Relaxed structures: P63mc PbI2(0001) [4H polytype] on P63/mmc InSe(0001)

3 cells of PbI2(0001) on 4 of InSe(0001), with [01-10] along [11-20]; the film is strained by +1.7% and +1.7% in the plane and −1.9% along its normal. The learned potential PET-MAD placed the film on the substrate, for up to three pairs of terminations. DFT then relaxed up to 6 Å on each side of the interface, with the rest of the substrate held and the rest of the film rigid, and the same atoms of each slab alone.

The interface (24 I, 24 In, 12 Pb and 24 Se atoms), relaxed in r2SCAN+rVV10:
84
Lattice="8.0513 0 0 -4.0256 6.9726 0 0 0 64" pbc="T T F"
Se 0.006 2.33 6.875
Se 4.032 2.33 6.875
Se -2.006 5.816 6.875
Se 2.019 5.816 6.875
In 2.019 1.17 8.145
In 6.044 1.17 8.145
In 0.006 4.656 8.145
In 4.032 4.656 8.145
In 2.013 1.162 10.943
In 6.038 1.162 10.943
In 0 4.648 10.943
In 4.026 4.648 10.943
Se 0 2.324 12.21
Se 4.026 2.324 12.21
Se -2.013 5.81 12.21
Se 2.013 5.81 12.21
Se 2.013 1.162 15.339
Se 6.038 1.162 15.339
Se 0 4.648 15.339
Se 4.026 4.648 15.339
In 0 2.324 16.607
In 4.026 2.324 16.607
In -2.013 5.81 16.607
In 2.013 5.81 16.607
In 0 2.324 19.398
In 4.026 2.324 19.398
In -2.013 5.81 19.398
In 2.013 5.81 19.398
Se 2.013 1.162 20.666
Se 6.038 1.162 20.666
Se 0 4.648 20.666
Se 4.026 4.648 20.666
Se 0 2.324 23.794
Se 4.026 2.324 23.794
Se -2.013 5.81 23.794
Se 2.013 5.81 23.794
In 2.013 1.163 25.066
In 6.039 1.166 25.065
In -0.002 4.647 25.058
In 4.025 4.649 25.059
In 2.003 1.143 27.869
In 6.033 1.187 27.864
In 0.005 4.631 27.853
In 4.01 4.633 27.851
Se 4.003 2.319 29.146
Se -2.018 5.774 29.116
Se 2.008 5.83 29.107
Se 0.007 2.32 29.155
I 1.918 0.127 32.65
I 5.986 2.385 32.623
I 1.908 4.648 32.654
Pb 4.616 0.07 34.467
Pb 0.579 2.388 34.513
Pb 4.617 4.714 34.455
I 7.28 0.021 36.31
I 3.309 2.392 36.3
I -0.775 4.751 36.3
I 1.934 0.068 39.581
I 5.96 2.392 39.581
I 1.934 4.716 39.581
Pb 7.298 0.071 41.419
Pb 3.272 2.395 41.419
Pb -0.753 4.719 41.419
I 4.616 0.07 43.255
I 0.59 2.394 43.255
I 4.616 4.718 43.255
I 1.932 0.069 46.509
I 5.958 2.393 46.509
I 1.932 4.717 46.509
Pb 4.617 0.069 48.347
Pb 0.591 2.393 48.347
Pb 4.617 4.717 48.347
I 7.298 0.069 50.181
I 3.272 2.394 50.181
I -0.753 4.718 50.181
I 1.934 0.07 53.452
I 5.959 2.394 53.452
I 1.934 4.718 53.452
Pb 7.3 0.072 55.283
Pb 3.274 2.396 55.283
Pb -0.751 4.72 55.283
I 4.615 0.068 57.125
I 0.59 2.393 57.125
I 4.615 4.717 57.125

The strained slab of P63mc PbI2(0001) [4H polytype] alone (24 I and 12 Pb atoms), relaxed in r2SCAN+rVV10:
36
Lattice="8.0513 0 0 -4.0256 6.9726 0 0 0 38.4" pbc="T T F"
I 1.928 0.064 6.945
I 5.954 2.388 6.945
I 1.928 4.712 6.945
Pb 4.613 0.067 8.789
Pb 0.588 2.391 8.789
Pb 4.613 4.716 8.789
I 7.298 0.065 10.62
I 3.272 2.389 10.62
I -0.753 4.713 10.62
I 1.934 0.068 13.912
I 5.96 2.392 13.912
I 1.934 4.716 13.912
Pb 7.298 0.071 15.749
Pb 3.272 2.395 15.749
Pb -0.753 4.719 15.749
I 4.616 0.07 17.585
I 0.59 2.394 17.585
I 4.616 4.718 17.585
I 1.932 0.069 20.84
I 5.958 2.393 20.84
I 1.932 4.717 20.84
Pb 4.617 0.069 22.677
Pb 0.591 2.393 22.677
Pb 4.617 4.717 22.677
I 7.298 0.069 24.511
I 3.272 2.394 24.511
I -0.753 4.718 24.511
I 1.934 0.07 27.782
I 5.959 2.394 27.782
I 1.934 4.718 27.782
Pb 7.3 0.072 29.613
Pb 3.274 2.396 29.613
Pb -0.751 4.72 29.613
I 4.615 0.068 31.455
I 0.59 2.393 31.455
I 4.615 4.717 31.455
